Relaxed crystal structures

FeCuAl2 (Fm-3m), no spin, relaxed in r2SCAN:
{"group": "Fm-3m", "cell": {"a": 5.784}, "sites": [["Fe", "4a", 0, 0, 0], ["Cu", "4b", 0.5, 0.5, 0.5], ["Al", "8c", 0.25, 0.25, 0.25]]}

Ni2CuGa (Fm-3m), relaxed in r2SCAN:
{"group": "Fm-3m", "cell": {"a": 5.659}, "sites": [["Ga", "4a", 0, 0, 0], ["Cu", "4b", 0.5, 0.5, 0.5], ["Ni", "8c", 0.25, 0.25, 0.25]]}

Fe2CuAl (F-43m), relaxed in r2SCAN:
{"group": "F-43m", "cell": {"a": 5.799}, "sites": [["Al", "4a", 0, 0, 0], ["Fe", "4b", 0.5, 0.5, 0.5], ["Fe", "4c", 0.25, 0.25, 0.25], ["Cu", "4d", 0.75, 0.75, 0.75]]}

Fe2CuSi (F-43m), relaxed in r2SCAN:
{"group": "F-43m", "cell": {"a": 5.691}, "sites": [["Si", "4a", 0, 0, 0], ["Fe", "4b", 0.5, 0.5, 0.5], ["Fe", "4c", 0.25, 0.25, 0.25], ["Cu", "4d", 0.75, 0.75, 0.75]]}
